Relaxed point defects in ZrPd3 (Pm-3m)

Each is one defect in a periodic cell, named by the atoms that it adds and removes. Nearby atoms may have rearranged, and its site needn't be the most stable one. Unless it was free, the lattice is the bulk crystal's, which may come from another functional.

One interstitial H atom (HPd24Zr8), relaxed in r2SCAN with the lattice free:
33
Lattice="8.0105 0 0 0 8.0105 0 8.0105 8.0104 8.0281" pbc="T T T"
Zr 8.03 4.023 0.037
Zr 4.025 8.028 0.037
Pd 4.025 2.043 2.014
Pd 8.03 2.05 2.014
Pd 2.044 4.023 2.014
Pd 6.005 4.023 2.014
Pd 4.025 6.003 2.014
Pd 8.03 5.996 2.014
Pd 2.052 8.028 2.014
Pd 5.998 8.028 2.014
H 8.03 8.028 2.014
Zr 4.025 4.023 4.032
Zr 8.03 4.023 3.992
Pd 6.02 6.018 4.034
Pd 10.04 6.018 4.034
Zr 4.025 8.028 3.992
Pd 6.02 10.038 4.034
Pd 10.04 10.038 4.034
Zr 8.03 8.028 4.109
Pd 12.035 6.028 6.028
Pd 6.016 8.028 6.029
Pd 10.044 8.028 6.028
Pd 8.03 10.043 6.029
Pd 12.035 10.029 6.029
Pd 6.03 12.034 6.029
Pd 10.03 12.034 6.029
Pd 8.03 14.024 6.029
Zr 8.03 8.028 7.948
Pd 10.04 10.038 8.023
Pd 14.03 10.038 8.023
Zr 12.035 12.034 8.025
Pd 10.04 14.029 8.023
Pd 14.03 14.029 8.023
